Relaxed surfaces of Ca2Fe2O5 (Pnma)

Miller indices refer to the conventional cell with roughly a = 5.4 Å, b = 14.8 Å, c = 5.6 Å. A slab's termination, or an adsorbate's site, needn't be the most stable one. Unless it was free, the lattice is the bulk crystal's, which may come from another functional.

A (131) slab (32 Ca, 32 Fe and 80 O atoms), relaxed in r2SCAN+U with the first 64 atoms held:
144
Lattice="7.8091 0 0 3.5968 18.7855 0 0 0 28.5846" pbc="T T F"
O 7.902 0.558 11.805
Ca 5.407 10.565 11.795
Ca 9.484 10.461 11.926
O 8.511 17.198 11.918
Fe 7.143 7.762 11.973
Ca 1.605 4.878 12.252
Ca 5.682 4.773 12.384
Fe 3.75 7.451 12.363
O 3.174 14.772 12.383
O 5.75 2.332 12.471
O 7.385 11.62 12.602
O 3.504 9.255 12.679
O 5.63 16.577 12.698
Fe 3.802 2.433 12.766
Fe 7.706 2.433 12.766
O 5.571 7.075 12.835
O 3.816 12.032 12.93
O 7.697 14.397 12.854
Ca 1.922 0.093 13.149
O 1.854 2.534 13.061
O 8.026 8.88 13.149
Fe 7.451 16.201 13.169
Ca 9.596 18.774 13.28
O 2.69 6.453 13.614
Ca 9.526 13.191 13.607
Fe 4.058 15.89 13.559
O 7.511 4.308 13.727
Ca 5.794 13.086 13.738
O 4.021 1.011 14.128
O 4.224 3.933 14.197
O 5.656 10.299 14.259
Fe 3.699 10.609 14.292
Fe 7.604 10.609 14.292
O 9.552 10.919 14.325
O 10.984 17.286 14.387
O 7.59 1.422 14.457
Ca 1.605 8.132 14.847
O 7.697 16.911 14.858
Fe 3.341 5.329 15.025
Ca 5.682 8.028 14.978
O 4.709 14.765 14.97
Ca 5.612 2.445 15.305
Ca 1.88 2.34 15.436
Fe 7.757 5.018 15.415
O 7.182 12.339 15.435
O 5.545 18.684 15.523
O 7.511 6.822 15.731
O 3.583 9.187 15.655
O 9.637 14.144 15.75
Fe 0 0 15.818
Fe 3.905 0 15.818
O 1.769 4.642 15.887
O 3.895 11.964 15.906
O 7.823 9.599 15.982
O 5.861 0.101 16.113
O 4.224 6.447 16.201
Fe 3.649 13.768 16.222
Ca 9.526 16.445 16.201
Ca 5.794 16.341 16.332
Fe 8.065 13.457 16.612
O 6.697 4.02 16.666
Ca 5.724 10.758 16.659
O 3.709 1.875 16.779
Ca 9.801 10.653 16.79
O 3.118 11.681 7.757
O 9.349 15.3 7.992
O 5.457 15.06 8.085
Fe 3.49 15.461 8.34
O 3.771 8.494 8.363
Fe 7.412 15.609 8.408
O 7.603 6.567 8.581
Ca 5.074 12.668 8.657
Ca 9.321 12.919 8.702
Fe 3.185 10.179 8.821
O 3.835 3.323 8.989
Ca 1.899 7.35 9.118
Ca 5.504 7.329 9.105
O 7.195 11.873 9.387
O 7.004 17.138 9.36
O 1.909 4.925 9.598
Fe 7.543 10.051 9.594
O 3.409 14.03 9.573
O 5.752 0.35 9.674
O 9.346 9.577 9.706
O 3.578 16.714 9.724
Fe 7.69 5.195 9.781
Fe 3.735 4.833 9.869
O 5.622 5.019 9.95
O 7.615 14.533 9.927
Ca 5.684 2.537 10.129
Ca 2.009 2.481 10.19
O 3.973 11.24 10.244
Fe 10.977 18.446 10.274
Fe 7.865 18.339 10.463
O 3.602 6.635 10.648
O 6.428 8.851 10.566
Ca 5.462 15.554 10.57
Ca 9.551 15.428 10.8
O 7.801 3.436 10.869
Fe 7.441 12.997 11.145
O 9.426 12.75 11.157
Fe 3.602 12.943 11.243
O 3.354 0.974 11.292
O 7.98 6.29 11.337
O 5.53 13.33 11.274
O 3.612 3.893 11.526
O 3.787 17.283 17.039
O 0.305 1.296 17.267
Fe 3.815 8.033 17.267
O 7.23 14.932 17.277
O 1.875 7.978 17.391
Fe 7.744 8.091 17.427
O 5.742 8.547 17.381
O 7.412 17.833 17.739
Ca 5.617 5.732 17.896
O 8.784 12.41 18.03
O 3.797 14.571 17.951
Fe 7.438 2.858 18.099
Ca 1.851 5.481 18.231
Fe 4.123 2.778 18.33
Ca 5.345 18.743 18.403
Ca 9.588 18.76 18.412
O 3.883 4.495 18.49
O 3.331 10.327 18.519
O 9.588 16.212 18.611
O 7.465 6.729 18.748
Fe 3.663 16.387 18.704
Fe 7.55 16.09 18.795
O 5.795 2.184 18.866
O 1.08 3.511 18.884
O 5.858 11.713 18.915
O 3.971 7.3 19.04
Fe 7.666 11.223 18.998
O 5.494 16.322 18.969
O 8.001 9.424 19.225
Ca 5.578 13.965 19.43
Ca 9.695 13.947 19.468
O 3.553 17.892 19.595
Ca 5.915 8.376 19.694
Ca 2.345 8.702 19.72
Fe 4.208 11.201 19.805
O 7.64 14.74 20.03
O 3.694 12.846 20.29
O 4.377 9.769 20.788

A (132) slab (40 Ca, 40 Fe and 100 O atoms, net moment 2 μB), relaxed in r2SCAN+U with the first 70 atoms held:
180
Lattice="12.2495 0 0 2.2929 16.4775 0 0 0 27.01" pbc="T T F"
O 5.189 2.828 11.389
Fe 6.093 12.845 11.438
O 6.046 11 11.521
Fe 4.423 4.484 11.678
O 5.262 8.31 11.675
Ca 8.609 15.042 11.708
O 4.433 0.023 11.769
O 8.496 2.612 11.814
Ca 7.19 6.74 11.833
O 11.595 8.828 11.818
O 9.353 10.783 11.947
Ca 3.762 10.204 12.041
O 10.349 0.444 12.103
Ca 2.342 1.902 12.166
O 2.582 4.238 12.162
O 11.782 4.226 12.186
Fe 0 0 12.396
Fe 1.146 8.239 12.396
O 11.961 12.239 12.629
O 2.76 12.252 12.605
Ca 12.2 14.575 12.626
O 4.193 16.034 12.688
O 5.189 5.694 12.845
Ca 10.781 6.273 12.751
O 2.947 7.65 12.974
Ca 7.353 9.738 12.959
O 6.046 13.865 12.978
O 10.109 16.454 13.022
Ca 5.933 1.435 13.084
O 9.281 8.167 13.117
Fe 10.12 11.993 13.114
O 8.496 5.478 13.271
Fe 8.45 3.633 13.354
O 9.353 13.649 13.403
Fe 4.847 7.675 13.505
Fe 5.994 15.914 13.505
O 0.342 1.701 13.607
O 13.448 9.872 13.74
Fe 13.495 11.718 13.656
Fe 11.825 3.357 13.896
O 12.664 7.183 13.893
Ca 3.762 13.915 13.926
O 3.649 1.485 14.032
O 6.748 7.7 14.036
O 14.128 15.373 13.988
Ca 2.342 5.613 14.051
O 4.506 9.656 14.165
Ca 11.164 9.077 14.259
O 7.795 15.794 14.322
Ca 9.744 0.775 14.384
O 6.935 3.099 14.405
O 9.984 3.111 14.381
Fe 8.549 7.111 14.614
Fe 9.695 15.35 14.614
O 7.113 11.112 14.848
O 10.162 11.124 14.824
Ca 7.353 13.448 14.844
O 11.595 14.906 14.907
Ca 5.933 5.146 14.969
O 12.591 4.567 15.063
O 10.349 6.522 15.192
Ca 2.505 8.61 15.177
O 13.448 12.738 15.196
O 5.262 15.327 15.241
Ca 1.086 0.308 15.302
O 4.433 7.04 15.335
Fe 5.272 10.866 15.332
O 3.649 4.351 15.489
Fe 3.602 2.505 15.572
O 4.506 12.522 15.621
O 8.327 2.304 7.626
O 6.362 13.432 7.592
Ca 6.824 0.529 8.087
O 9.792 6.808 8.076
O 9.341 14.761 8.066
O 11.652 1.886 8.31
Fe 9.899 2.319 8.311
Fe 11.363 10.541 8.325
Ca 8.218 8.435 8.406
O 12.95 9.509 8.413
Ca 5.306 11.859 8.511
Fe 7.546 14.331 8.552
O 1.141 0.046 8.714
O 5.441 2.322 8.673
Ca 3.58 3.447 8.795
O 5.987 7.807 8.811
O 6.977 10.405 8.763
O 6.982 16.056 9.022
Fe 1.074 1.721 9.24
Fe 5.841 6.042 9.218
O 10.822 12.12 9.184
Fe 10.585 13.994 9.221
O 9.845 3.844 9.337
Ca 11.666 7.623 9.348
Fe 2.246 10.148 9.3
Fe 9.3 5.645 9.373
O 10.157 9.453 9.377
O 1.248 3.616 9.532
O 4.095 9.957 9.477
Ca 13.546 16.131 9.489
O 9.488 1.042 9.567
O 1.806 11.89 9.83
O 2.863 1.619 9.897
Ca 7.294 3.065 9.876
O 4.212 5.326 9.921
O 7.46 5.368 9.875
Ca 8.628 11.386 9.888
Fe 5.996 9.321 10.034
Fe 4.912 1.126 10.152
Ca 4.988 15.658 10.195
O 4.542 13.297 10.357
O 7.564 13.403 10.352
O 6.827 0.724 10.456
Ca 3.385 7.389 10.626
O 9.979 6.789 10.75
O 7.821 8.726 10.778
O 10.951 15.007 10.76
O 0.323 1.236 10.904
O 1.082 6.573 10.893
Ca 12.111 10.867 10.881
Fe 2.732 13.113 10.88
O 1.937 9.289 10.97
Ca 10.696 2.561 11.082
Fe 1.061 4.707 11.053
O 14.216 14.778 11.16
Fe 8.55 0.478 11.267
Fe 9.681 8.75 11.29
Fe 12.231 6.534 15.661
Fe 13.374 14.798 15.752
O 7.797 0.563 15.867
O 7.67 6.093 15.987
Fe 8.638 10.637 15.969
Fe 6.986 2.221 16.115
O 8.618 8.771 16.106
Ca 11.316 12.717 16.093
O 9.422 14.054 16.145
O 1.778 6.646 16.156
O 11.004 0.358 16.321
Ca 6.365 8 16.347
O 11.908 8.652 16.299
O 2.919 14.67 16.387
Ca 9.969 4.498 16.532
O 5.161 2.05 16.649
O 2.108 1.939 16.698
Fe 4.789 14.26 16.775
Fe 3.81 5.956 16.982
Ca 1.099 3.989 17.064
O 5.446 10.032 17.099
Ca 2.272 12.205 17.079
O 7.88 3.432 17.199
O 2.238 9.878 17.178
O 6.689 13.81 17.186
O 11.843 5.948 17.324
Ca 10.814 15.581 17.423
O 5.564 5.317 17.526
O 12.265 11.342 17.533
O 8.427 11.669 17.523
O 12.714 14.279 17.533
O 11.347 3.136 17.606
Ca 10.192 7.612 17.63
Fe 12.615 9.649 17.634
Fe 7.451 5.213 17.674
Fe 8.495 13.578 17.698
Ca 7.078 16.318 17.741
Fe 11.354 1.393 17.78
Fe 3.872 9.239 17.808
O 4.834 15.73 18.051
O 2.763 4.872 18.241
O 3.685 7.469 18.176
Ca 5.908 11.957 18.218
Fe 2.164 1.017 18.449
O 8.944 5.938 18.359
O 3.995 13.026 18.35
Ca 4.479 3.437 18.459
Ca 1.508 6.815 18.52
Ca 2.642 14.894 18.608
O 8.902 15.135 18.575
O 0.34 0.704 18.947
O 12.287 8.483 18.893
O 3.762 1.496 19.145

A (161) slab (40 Ca, 40 Fe and 100 O atoms), relaxed in r2SCAN+U with the first 62 atoms held:
180
Lattice="7.8091 0 0 -0.6155 27.6449 0 0 0 25.4311" pbc="T T F"
Ca 5.724 2.067 10.85
Ca 1.992 1.925 10.939
O 3.174 8.979 10.868
O 5.45 13.224 10.953
Ca 5.202 15.703 10.966
O 1.828 5.563 11.113
Ca 1.47 15.561 11.056
O -0.193 22.489 11.064
O -0.113 8.469 11.188
Fe 3.649 5.052 11.434
O -0.191 11.433 11.455
O 6.975 25.255 11.456
Fe 0.256 4.629 11.699
Fe 2.93 18.517 11.658
O 3.378 11.712 11.902
Fe 7.347 18.094 11.923
O 3.405 25.536 11.901
O 3.299 14.677 12.169
O 1.359 17.583 12.244
O 3.38 0.657 12.293
Ca 1.717 7.585 12.301
Ca 5.794 7.443 12.391
O 5.545 9.922 12.404
Ca 1.195 21.221 12.418
O 0.012 14.167 12.489
Ca 5.272 21.079 12.507
O 0.093 0.147 12.613
O 5.245 23.46 12.582
O 0.907 3.101 12.658
Fe 3.597 9.92 12.716
Fe 7.501 9.92 12.716
Fe 3.289 23.742 12.716
Fe 7.194 23.742 12.716
O 6.286 16.739 12.773
O 7.101 19.692 12.818
O 1.333 24.024 12.849
O 7.182 5.672 12.942
Ca 1.306 26.405 12.924
O 1.649 9.918 13.028
Ca 1.4 12.397 13.04
Ca 5.383 26.263 13.013
Ca 5.477 12.254 13.13
O 3.814 19.182 13.138
O 5.835 2.256 13.187
O 3.895 5.162 13.262
Fe 7.656 1.745 13.508
O 3.816 8.127 13.529
O 3.173 21.949 13.53
Fe 6.937 15.21 13.732
Fe 4.263 1.323 13.773
O 7.385 8.406 13.976
Fe 3.545 14.788 13.997
O -0.397 22.229 13.975
O 7.306 11.371 14.243
O 5.366 14.277 14.318
Ca 5.724 4.278 14.375
O 6.771 24.995 14.367
Ca 1.992 4.136 14.465
O 1.743 6.615 14.478
Ca 5.202 17.915 14.492
O 4.019 10.861 14.563
Ca 1.47 17.772 14.581
O 3.856 4.528 7.962
O 3.345 18.469 7.966
O 1.14 24.565 7.986
O 5.657 16.494 8.139
Fe 2.908 23.858 8.06
Fe 7.084 24.62 8.091
Ca 1.607 19.86 8.324
O 2.767 21.93 8.253
Ca 1.497 26.809 8.314
O 5.855 2.327 8.369
Ca 1.726 13.714 8.39
Ca 5.451 13.945 8.434
O 7.277 20.434 8.426
Ca 4.964 27.563 8.387
O 1.397 16.235 8.524
O 1.634 3.052 8.622
O 6.935 26.461 8.614
Fe 3.673 2.868 8.655
Ca 1.827 5.474 8.684
O 7.579 6.577 8.701
O 2.728 7.508 8.667
Fe 3.304 16.78 8.678
O 5.911 23.313 8.699
O 3.585 25.631 8.714
O 7.272 12.672 8.774
Ca 5.457 18.954 8.769
Fe 7.649 2.663 8.876
Ca 5.75 5.266 8.856
O 0.151 9.794 8.907
Fe 7.366 16.549 8.852
O 3.624 12.199 8.966
O 3.562 0.877 9.187
O 5.576 8.682 9.273
O 3.599 14.924 9.291
Fe 7.459 8.232 9.402
Fe 6.677 21.773 9.516
Fe 4.001 7.967 9.672
Ca 5.915 10.893 9.85
Fe 3.394 21.483 9.932
O 0.033 1.236 10.035
O 7.186 15.101 10.006
O 7.086 17.942 10.113
O 7.107 3.952 10.231
Ca 1.799 10.77 10.173
O 5.13 20.835 10.213
Ca 4.975 24.528 10.374
O 1.579 13.279 10.506
O 3.772 17.407 10.489
Ca 1.188 24.259 10.461
O 1.284 26.693 10.525
O 3.861 3.376 10.577
O 4.667 6.374 10.553
Fe 7.42 13.237 10.643
Fe 7.116 27.03 10.604
Fe 3.547 13.158 10.667
O 2.313 20.07 10.672
O 5.109 27.308 10.692
Fe 3.193 27.086 10.768
O 3.105 23.042 10.868
O 3.473 24.442 14.563
O 1.469 20.177 14.739
Fe 3.385 20.398 14.663
Fe 7.582 6.603 14.788
Fe 3.647 6.682 14.765
Fe 7.271 20.454 14.827
O 4.265 27.415 14.759
O 3.421 2.433 14.942
O 5.614 6.561 14.925
O 2.527 13.465 14.878
O 3.332 16.463 14.854
O 5.294 20.791 14.906
Ca 5.39 23.225 14.97
Ca 1.603 22.956 15.057
O 0.087 15.887 15.2
O 1.448 26.649 15.218
O 0.108 1.897 15.319
Ca 5.394 9.069 15.258
O 0.007 4.739 15.425
O 7.161 18.604 15.396
Fe 3.184 26.002 15.499
Ca 1.278 8.946 15.581
Fe 3.192 11.872 15.76
Fe -0.099 25.712 15.915
Fe 7.543 11.608 16.03
O 3.595 4.915 16.14
O 1.618 11.158 16.158
O 3.631 18.962 16.244
O 3.57 7.641 16.465
O 7.042 10.045 16.524
Fe 7.637 3.291 16.579
Ca 1.444 14.574 16.575
Fe 7.354 17.176 16.555
Ca 1.736 0.885 16.662
O -0.078 7.167 16.658
O 7.424 13.262 16.73
Ca 5.367 14.366 16.747
O 2.993 21.853 16.717
O 0.667 24.171 16.732
Fe 3.89 3.059 16.753
O 4.466 12.331 16.764
O 5.56 16.788 16.81
Fe 3.521 16.971 16.776
O -0.357 21.023 16.817
O 5.797 3.604 16.907
Ca 1.742 5.894 16.997
Ca 5.467 6.125 17.041
Ca 1.614 19.921 17.044
O 7.11 27.05 17.005
O 1.339 17.512 17.062
Ca 5.081 20.675 17.117
Ca 4.971 27.624 17.107
O 3.811 25.554 17.178
O 1.537 3.346 17.292
Fe -0.506 22.864 17.34
O 5.438 22.919 17.445
Fe 3.67 23.626 17.372
O 3.849 1.37 17.465
O 3.338 15.311 17.469

A (011) slab (16 Ca, 16 Fe and 40 O atoms, net moment 2 μB), relaxed in r2SCAN+U with the first 28 atoms held:
72
Lattice="5.4488 0 0 0 15.7186 0 0 0 25.2879" pbc="T T F"
Ca 5.295 2.525 10.808
Ca 2.878 10.385 10.808
O 2.887 3.079 10.93
O 5.286 10.938 10.93
Fe 2.724 0.995 11.262
Fe 0 8.855 11.262
O 0.163 6.771 11.594
O 2.562 14.631 11.594
Ca 2.571 7.325 11.716
Ca 0.153 15.184 11.716
O 4.204 1.205 12.55
O 3.969 9.064 12.55
O 0.163 3.767 12.738
O 2.562 11.626 12.738
O 1.479 1.29 12.774
O 1.245 9.149 12.774
Fe 5.155 5.55 12.902
Fe 3.019 13.409 12.902
Ca 2.571 3.435 13.197
O 3.268 5.677 13.236
Ca 0.153 11.294 13.197
O 4.905 13.536 13.236
Fe 0 1.991 13.875
Fe 2.724 9.85 13.875
O 0.544 6.164 14.515
O 2.18 14.023 14.515
Ca 2.878 0.546 14.554
Ca 5.295 8.406 14.554
O 5.212 1.316 7.43
O 2.634 9.447 7.46
Fe 3.072 11.14 7.738
O 1.029 7.186 7.821
O 1.827 15.014 7.833
Ca 2.868 1.253 7.901
Fe 5.122 3.123 7.872
O 3.285 3.515 7.975
Ca 0.16 9.175 7.975
O 4.855 11.394 7.97
Fe 2.531 7.767 8.721
Fe 0.284 15.666 8.661
O 0.577 4.091 9.244
O 2.171 11.911 9.165
Ca 5.258 6.228 9.41
Fe 2.461 4.221 9.475
Fe 0.279 12.091 9.513
Ca 2.971 14.134 9.466
O 4.205 8.459 9.641
O 2.909 6.054 9.718
O 5.318 13.874 9.702
O 4.013 0.521 9.807
O 1.249 0.881 10.027
O 1.506 8.733 10.031
O 3.944 2.701 14.848
O 4.2 10.593 14.819
Fe 2.426 6.229 14.864
Fe 0.286 14.077 14.892
O 2.93 7.981 15.041
O 5.274 0.194 15.063
O 1.474 10.536 15.179
O 1.19 2.881 15.369
Ca 5.199 4.565 16.001
Ca 2.606 12.276 16.012
O 2.806 4.907 16.134
O 0.146 12.785 16.174
Fe 2.824 2.977 16.413
Fe 5.127 10.757 16.492
O 2.49 1.265 16.841
O 0.152 8.961 16.83
Ca 0.144 1.364 16.921
Ca 2.409 9.152 16.938
O 4.273 3.116 17.459
O 3.541 10.977 17.471

A (161) slab (40 Ca, 40 Fe and 100 O atoms), relaxed in r2SCAN+U with the first 63 atoms held:
180
Lattice="7.8091 0 0 -0.6155 27.6449 0 0 0 25.1878" pbc="T T F"
O 2.279 20.045 10.699
O 3.094 22.998 10.744
Ca 5.724 2.067 10.85
O 5.135 27.33 10.775
Ca 1.992 1.925 10.939
O 3.174 8.979 10.868
O 5.45 13.224 10.953
Ca 5.202 15.703 10.966
O 1.828 5.563 11.113
Ca 1.47 15.561 11.056
O -0.193 22.489 11.064
O -0.113 8.469 11.188
Fe 3.649 5.052 11.434
O -0.191 11.433 11.455
O 6.975 25.255 11.456
Fe 0.256 4.629 11.699
Fe 2.93 18.517 11.658
O 3.378 11.712 11.902
Fe 7.347 18.094 11.923
O 3.405 25.536 11.901
O 3.299 14.677 12.169
O 1.359 17.583 12.244
O 3.38 0.657 12.293
Ca 1.717 7.585 12.301
Ca 5.794 7.443 12.391
O 5.545 9.922 12.404
Ca 1.195 21.221 12.418
O 0.012 14.167 12.489
Ca 5.272 21.079 12.507
O 0.093 0.147 12.613
O 5.245 23.46 12.582
O 0.907 3.101 12.658
Fe 3.597 9.92 12.716
Fe 7.501 9.92 12.716
Fe 3.289 23.742 12.716
Fe 7.194 23.742 12.716
O 6.286 16.739 12.773
O 7.101 19.692 12.818
O 1.333 24.024 12.849
O 7.182 5.672 12.942
Ca 1.306 26.405 12.924
O 1.649 9.918 13.028
Ca 1.4 12.397 13.04
Ca 5.383 26.263 13.013
Ca 5.477 12.254 13.13
O 3.814 19.182 13.138
O 5.835 2.256 13.187
O 3.895 5.162 13.262
Fe 7.656 1.745 13.508
O 3.816 8.127 13.529
O 3.173 21.949 13.53
Fe 6.937 15.21 13.732
Fe 4.263 1.323 13.773
O 7.385 8.406 13.976
Fe 3.545 14.788 13.997
O -0.397 22.229 13.975
O 7.306 11.371 14.243
O 5.366 14.277 14.318
Ca 5.724 4.278 14.375
O 6.771 24.995 14.367
Ca 1.992 4.136 14.465
O 1.743 6.615 14.478
Ca 5.202 17.915 14.492
O 3.901 4.369 7.839
O 3.349 18.44 7.965
O 1.15 24.539 7.978
O 5.597 16.421 8.137
Fe 2.912 23.812 8.095
Fe 7.095 24.59 8.099
Fe 7.013 10.585 8.194
O 2.778 21.858 8.212
O 3.32 7.171 8.273
Ca 1.608 19.851 8.283
Ca 1.503 26.786 8.324
O 5.889 2.254 8.386
Ca 1.734 13.716 8.373
Ca 4.994 27.557 8.413
Ca 1.914 5.519 8.535
Ca 5.409 13.866 8.462
O 1.382 16.181 8.493
O 7.28 20.367 8.465
O 7.6 6.497 8.647
O 0.703 9.581 8.552
O 7.188 12.43 8.559
O 6.936 26.423 8.638
Fe 3.659 2.81 8.654
O 1.642 3.049 8.659
Fe 3.309 16.758 8.668
O 5.924 23.271 8.698
Ca 5.682 5.306 8.798
Fe 7.334 16.463 8.802
Ca 5.466 18.93 8.791
O 3.587 25.605 8.757
Fe 7.651 2.682 8.9
O 5.738 9.12 8.993
O 3.625 12.188 9.033
O 3.575 0.839 9.206
Fe 7.487 8.185 9.329
O 3.563 14.873 9.318
Fe 6.684 21.745 9.532
Fe 4.151 7.992 9.561
O 7.164 14.918 9.841
Fe 3.392 21.412 9.902
O 0.051 1.228 10.042
O 7.034 17.777 10.132
O 5.135 20.782 10.214
O 7.071 3.943 10.265
Ca 1.721 10.63 10.253
Ca 5.151 10.86 10.339
Ca 4.987 24.51 10.375
O 1.522 13.253 10.471
O 3.729 17.35 10.486
Ca 1.19 24.269 10.466
O 1.29 26.685 10.531
O 3.862 3.386 10.575
O 4.738 6.402 10.62
Fe 7.125 27.036 10.62
Fe 3.472 13.236 10.691
Fe 7.39 13.169 10.686
Fe 3.207 27.083 10.767
O 4.086 10.854 14.497
Ca 1.556 17.759 14.5
O 1.445 20.049 14.616
Fe 7.584 6.593 14.75
Fe 3.678 6.689 14.708
Fe 3.353 20.468 14.729
O 3.494 24.49 14.669
O 4.323 27.47 14.681
O 3.363 16.425 14.842
Fe 7.297 20.425 14.771
O 5.628 6.619 14.904
O 2.558 13.437 14.864
O 5.34 20.702 14.885
O 3.447 2.42 15.028
Ca 5.322 23.214 15.029
O 0.168 15.857 15.113
Ca 5.459 9.137 15.181
Ca 1.713 23 15.165
O 1.397 26.577 15.153
O 0.318 1.878 15.297
O -0.053 4.731 15.438
O 7.199 18.585 15.444
Ca 1.274 8.958 15.538
Fe 3.201 26.118 15.547
Fe 3.238 11.843 15.724
Fe -0.178 25.729 15.888
Fe -0.224 11.598 16.036
O 1.654 11.134 16.126
O 3.824 4.951 16.191
O 3.688 18.762 16.314
O 3.013 21.426 16.381
Fe -0.062 3.232 16.521
O 3.576 7.623 16.462
O 7.082 10.03 16.525
Fe 7.395 17.091 16.503
O -0.064 7.174 16.65
Ca 1.485 14.613 16.582
Ca 1.942 0.605 16.742
O 5.833 3.125 16.741
O 4.543 12.222 16.728
O 7.486 13.246 16.727
O 0.45 24.108 16.719
Fe 3.798 3.181 16.764
Ca 5.398 14.287 16.766
O 5.627 16.634 16.768
Fe 3.61 16.873 16.784
Ca 5.659 0.52 16.899
O -0.245 21.014 16.867
O 7.067 27.106 16.949
Ca 1.822 5.991 16.954
Ca 5.523 6.394 17.038
Ca 1.61 19.706 16.958
O 1.745 3.565 17.118
O 1.354 17.319 17.076
Ca 5.033 20.632 17.082
O 3.29 26.796 17.185
O 5.533 22.847 17.31
Fe 7.294 22.761 17.436
O 3.406 15.198 17.47
O 3.752 1.76 17.711

A (122) slab (40 Ca, 40 Fe and 100 O atoms, net moment 2 μB), relaxed in r2SCAN+U with the first 72 atoms held:
180
Lattice="12.2495 0 0 -2.5545 15.5096 0 0 0 27.5332" pbc="T T F"
O 9.281 0.732 11.518
Ca 7.19 2.648 11.641
Ca 3.379 7.058 11.596
O 7.795 8.452 11.619
O 1.879 8.985 11.687
Fe 6.093 12.576 11.713
Ca 8.609 14.789 11.666
O 2.947 1.196 11.788
O 10.037 6.498 11.772
Fe 4.847 0.798 12.141
Fe 9.695 8.553 12.141
O 6.046 10.761 12.059
O 1.094 6.345 12.223
O 6.748 0.401 12.494
O 9.353 10.608 12.511
Ca 10.781 2.317 12.617
Fe 1.048 4.531 12.57
O 5.262 8.121 12.596
Ca -0.049 14.458 12.641
O -0.654 8.654 12.663
Ca 3.762 10.049 12.687
O 0.414 0.865 12.765
Ca 7.19 6.59 12.977
O -0.289 12.147 12.978
O 2.76 12.156 12.953
O 5.189 2.655 13.097
Fe 4.423 4.336 13.146
O 6.046 13.806 13.091
Fe 8.549 0.399 13.32
Fe 1.146 8.154 13.32
O 8.496 2.502 13.549
Fe 10.12 11.973 13.493
O 9.353 13.653 13.543
O -0.467 4.152 13.686
O 2.582 4.161 13.661
Ca 7.353 9.718 13.663
O 1.879 15.443 13.875
Ca 2.342 1.85 13.998
Ca 10.781 6.259 13.952
O 2.947 7.654 13.976
O 9.281 8.187 14.044
Ca 3.762 13.991 14.022
O 10.349 0.397 14.145
O 5.189 5.7 14.128
Fe 1.245 11.777 14.07
O 1.199 9.963 14.416
Fe 0 0 14.498
Fe 4.847 7.755 14.498
O 8.496 5.547 14.58
Fe 8.45 3.732 14.926
O 4.506 9.81 14.868
O -0.654 15.112 14.851
Ca 5.933 1.519 14.974
O 0.414 7.323 14.952
O 6.748 7.856 15.02
Ca -1.086 9.25 15.044
Ca 7.353 13.66 14.998
O 7.816 0.067 15.121
Ca 2.342 5.792 15.333
O 7.113 11.349 15.335
O 10.162 11.357 15.31
O 1.199 13.008 15.447
O 0.342 1.857 15.453
Fe -0.425 3.537 15.503
Fe 8.549 7.356 15.676
Fe 1.146 15.11 15.676
O 3.649 1.703 15.905
Fe 5.272 11.174 15.85
O 4.506 12.855 15.899
O 6.935 3.354 16.043
O 9.984 3.363 16.018
Ca 2.505 8.92 16.019
O 9.994 8.409 7.642
O 6.377 12.617 7.742
Fe 10.572 6.671 8.034
Ca 12.056 0.68 8.137
O 10.543 2.516 8.13
Ca 8.646 3.665 8.121
O 9.371 13.964 8.129
O 5.683 0.395 8.347
Ca 4.741 8.147 8.474
O 2.141 4.358 8.619
Fe 1.756 6.109 8.615
Fe 7.554 13.654 8.58
O 6.094 4.022 8.674
Fe -1.322 9.617 8.706
Fe 6.035 2.103 8.835
O -0.166 5.971 8.844
O 9.088 5.753 8.892
O 6.961 15.378 8.894
O 1.856 1.4 9.115
Ca 5.299 11.427 9.071
O 2.741 7.631 9.168
Ca -0.017 3.651 9.26
Ca 8.211 7.874 9.304
O 0.387 9.195 9.318
O 6.783 9.666 9.286
Ca 3.684 0.066 9.386
O -1.583 11.374 9.421
Fe -1.681 13.271 9.38
O 7.843 2.036 9.458
Fe 9.797 1.563 9.768
O 5.966 7.048 9.802
Fe 2.22 9.454 9.887
Ca 4.884 15.224 9.946
Fe 5.901 5.196 10.112
Ca 3.155 3.208 10.163
O 4.219 9.55 10.164
O 1.941 11.353 10.194
O 11.622 1.189 10.29
O 10.074 8.94 10.291
Ca 8.554 10.875 10.389
O 5.145 1.888 10.477
O 7.512 12.897 10.499
O 4.55 12.953 10.617
O 9.995 3.511 10.708
Ca -0.25 7.343 10.688
O -1.289 14.519 10.718
Fe 9.234 5.164 10.757
Fe 1.178 1.137 10.937
Fe 6.026 9.006 10.994
Fe 2.717 12.755 11.115
O 1.061 3.279 11.242
Ca -0.135 10.6 11.24
O 1.953 14.442 11.165
O 4.393 4.96 11.293
O 7.397 4.961 11.283
O 9.316 14.479 16.122
Ca -1.043 13.182 16.213
Ca 5.814 5.363 16.292
O 10.43 6.929 16.3
Ca 9.658 1.075 16.446
O 0.365 4.91 16.408
O 4.371 7.398 16.409
Fe 8.638 11.016 16.504
O 2.899 15.071 16.519
Fe 0.004 6.983 16.803
O 8.609 9.206 16.931
Fe 4.814 14.773 16.901
O 3.63 4.759 17.094
O 7.749 6.383 17.091
O -0.23 9.08 17.078
O 6.818 14.278 17.189
O 1.759 7.115 17.26
Ca 1.075 0.849 17.413
Fe 3.677 2.845 17.423
Ca 6.319 8.311 17.361
Ca 2.407 12.887 17.43
O 0.279 14.85 17.448
O 5.387 10.561 17.748
O 7.643 1.001 17.76
Ca 9.852 5.205 17.754
O 2.302 10.582 17.795
O 8.427 12.333 17.839
Fe 7.014 2.742 17.891
Fe 8.643 14.262 17.857
O -0.08 12.145 18.074
O 11.11 0.465 18.157
O 2.092 2.549 18.317
Fe 3.85 6.46 18.338
Fe 0.392 10.354 18.304
O 5.243 2.386 18.37
Ca 1.424 4.623 18.421
O -0.429 6.472 18.519
Ca 6.141 12.639 18.506
O 4.267 13.784 18.526
Ca 10.278 8.336 18.649
Fe 3.828 10.061 18.646
O 7.964 4.096 18.72
O 5.69 6.429 18.702
Ca 5.35 0.147 18.791
O -1.93 14.181 18.761
Fe -0.168 13.803 18.889
Fe 7.449 5.89 18.979
O 3.618 8.395 19.109
O 8.973 6.74 19.448
O 2.678 5.892 19.638
Ca 1.374 7.66 19.589
O 1.403 13.927 19.581
O -0.088 9.387 19.75
